Relaxed structures from a DFT study of hexafluoroacetylacetone (enol) adsorbed on bare InP(110)

They can include metastable forms and reference structures, such as a clean host or a free molecule. Learned potentials proposed many of the starting structures, and made any amorphous part.

A slab (C5F6H2In30O2P30), relaxed in r2SCAN+rVV10 with the first 24 atoms held:
75
Lattice="12.4857 0 0 0 11.7716 0 0 0 30" pbc="T T F"
P 2.082 1.655 5
P 6.243 1.657 5.001
P 10.404 1.655 5
P 2.081 7.543 5.002
P 6.243 7.545 5.001
P 10.405 7.543 5.002
In 0 0.414 5.651
In 4.163 0.413 5.651
In 8.323 0.413 5.651
In 0 6.3 5.651
In 4.162 6.301 5.651
In 8.323 6.301 5.651
In 2.083 2.927 7.23
In 6.243 2.928 7.231
In 10.403 2.927 7.23
In 2.08 8.813 7.234
In 6.243 8.815 7.232
In 10.406 8.813 7.234
P 0 4.403 7.308
P 4.162 4.407 7.311
P 8.323 4.407 7.311
P 0 10.293 7.313
P 4.161 10.292 7.313
P 8.325 10.292 7.313
P 2.077 1.484 9.366
P 6.242 1.495 9.378
P 10.401 1.484 9.376
In 0 5.897 9.378
In 4.156 5.917 9.37
In 8.337 5.917 9.378
P 2.076 7.406 9.399
P 6.243 7.406 9.412
P 10.415 7.411 9.394
In 0 11.762 9.407
In 4.158 11.763 9.421
In 8.319 11.768 9.402
P 4.167 4.347 11.382
P 8.335 4.396 11.425
P 12.48 4.354 11.406
In 2.082 2.869 11.527
In 6.264 2.889 11.542
In 10.401 2.882 11.535
In 10.416 8.838 11.546
In 6.201 8.919 11.503
P 0.013 10.313 11.52
P 8.327 10.308 11.507
In 2.094 8.826 11.561
P 4.13 10.365 11.551
In 3.942 6.118 13.098
In 8.488 6.216 13.129
In 12.441 6.222 13.057
In 0.034 0.447 13.2
In 8.309 0.426 13.197
In 4.179 0.377 13.423
P 6.181 7.27 13.541
P 2.081 1.745 13.79
P 10.408 1.67 13.79
P 6.279 1.752 13.783
P 1.999 7.47 13.763
P 10.454 7.559 13.784
O 6.864 9.536 14.96
H 6.197 10.273 14.984
O 4.675 10.896 15.1
C 6.129 8.372 15.171
F 1.869 10.427 15.228
C 4.722 8.592 15.614
C 4.127 9.8 15.574
F 8.122 7.295 15.969
H 4.207 7.763 16.076
C 2.754 10.011 16.183
C 6.838 7.56 16.274
F 6.225 6.375 16.468
F 2.241 8.921 16.755
F 2.793 10.983 17.103
F 6.834 8.222 17.43

A slab (C5F6H2In30O2P30), relaxed in r2SCAN+rVV10 with the first 24 atoms held:
75
Lattice="12.4857 0 0 0 11.7716 0 0 0 30" pbc="T T F"
P 2.082 1.655 5
P 6.243 1.657 5.001
P 10.404 1.655 5
P 2.081 7.543 5.002
P 6.243 7.545 5.001
P 10.405 7.543 5.002
In 0 0.414 5.651
In 4.163 0.413 5.651
In 8.323 0.413 5.651
In 0 6.3 5.651
In 4.162 6.301 5.651
In 8.323 6.301 5.651
In 2.083 2.927 7.23
In 6.243 2.928 7.231
In 10.403 2.927 7.23
In 2.08 8.813 7.234
In 6.243 8.815 7.232
In 10.406 8.813 7.234
P 0 4.403 7.308
P 4.162 4.407 7.311
P 8.323 4.407 7.311
P 0 10.293 7.313
P 4.161 10.292 7.313
P 8.325 10.292 7.313
In 4.155 0 9.403
In 8.33 0.007 9.396
P 2.081 1.498 9.381
P 6.244 1.498 9.392
P 10.413 1.497 9.392
In 4.157 5.916 9.38
In 8.332 5.919 9.373
In 12.474 5.881 9.392
P 2.061 7.383 9.377
P 6.247 7.406 9.397
P 10.413 7.406 9.391
In 0.007 11.763 9.404
In 6.243 3.043 11.447
P 4.137 4.433 11.447
P 8.355 4.44 11.443
P 4.141 10.232 11.43
In 2.091 2.906 11.532
In 10.411 2.931 11.532
P 0.01 4.397 11.47
P 0.015 10.276 11.493
P 8.319 10.284 11.482
In 2.08 8.743 11.563
In 6.231 8.782 11.592
In 10.412 8.8 11.566
In 0.003 0.403 13.148
In 8.479 0.343 13.19
In 4.202 6.233 13.213
In 0.015 6.281 13.15
In 8.33 6.291 13.159
In 3.972 0.106 13.297
P 6.18 1.423 13.432
P 2.063 1.669 13.758
P 10.449 1.702 13.811
P 2.102 7.501 13.809
P 6.259 7.533 13.819
P 10.421 7.531 13.793
F 7.468 3.972 14.601
O 4.804 3.389 14.726
H 3.919 3.002 14.847
C 5.751 2.361 15.057
O 4.49 11.159 15.199
C 6.974 3.138 15.564
F 7.969 2.317 15.913
C 4.771 0.22 16.159
C 5.289 1.475 16.169
F 6.68 3.905 16.613
H 5.38 1.934 17.145
C 4.418 11.363 17.508
F 3.103 11.084 17.557
F 5.08 10.207 17.671
F 4.7 0.369 18.566

A slab (C5F6H2In30O2P30), relaxed in r2SCAN+rVV10 with the first 24 atoms held:
75
Lattice="12.4857 0 0 0 11.7716 0 0 0 30" pbc="T T F"
P 2.082 1.655 5
P 6.243 1.657 5.001
P 10.404 1.655 5
P 2.081 7.543 5.002
P 6.243 7.545 5.001
P 10.405 7.543 5.002
In 0 0.414 5.651
In 4.163 0.413 5.651
In 8.323 0.413 5.651
In 0 6.3 5.651
In 4.162 6.301 5.651
In 8.323 6.301 5.651
In 2.083 2.927 7.23
In 6.243 2.928 7.231
In 10.403 2.927 7.23
In 2.08 8.813 7.234
In 6.243 8.815 7.232
In 10.406 8.813 7.234
P 0 4.403 7.308
P 4.162 4.407 7.311
P 8.323 4.407 7.311
P 0 10.293 7.313
P 4.161 10.292 7.313
P 8.325 10.292 7.313
P 2.084 1.484 9.366
P 6.245 1.483 9.376
P 10.404 1.495 9.377
In 0.006 5.914 9.367
In 4.161 5.901 9.38
In 8.308 5.917 9.378
P 2.083 7.407 9.399
P 6.232 7.413 9.393
P 10.404 7.404 9.413
In 0.003 11.764 9.42
In 4.16 11.761 9.407
In 8.328 11.767 9.402
P 12.479 4.346 11.38
P 4.165 4.355 11.407
P 8.31 4.394 11.423
In 2.077 2.869 11.528
In 6.243 2.881 11.535
In 10.382 2.887 11.543
In 6.228 8.838 11.547
In 10.444 8.92 11.503
P 4.145 10.313 11.521
P 8.317 10.309 11.508
In 2.063 8.827 11.562
P 0.028 10.366 11.55
In 0.215 6.118 13.096
In 4.198 6.223 13.059
In 8.153 6.213 13.126
In 4.121 0.447 13.201
In 8.334 0.427 13.197
In 12.467 0.373 13.427
P 10.46 7.266 13.539
P 2.076 1.748 13.792
P 6.234 1.669 13.79
P 10.367 1.749 13.783
P 2.155 7.471 13.765
P 6.188 7.556 13.784
O 9.769 9.521 14.974
H 10.436 10.257 14.987
O 11.959 10.88 15.094
C 10.507 8.358 15.176
F 2.279 10.42 15.241
C 11.912 8.58 15.623
C 0.021 9.787 15.577
F 8.513 7.273 15.967
H 12.427 7.754 16.092
C 1.39 10.005 16.192
C 9.798 7.536 16.273
F 10.411 6.35 16.46
F 1.904 8.917 16.768
F 1.345 10.979 17.11
F 9.802 8.19 17.433
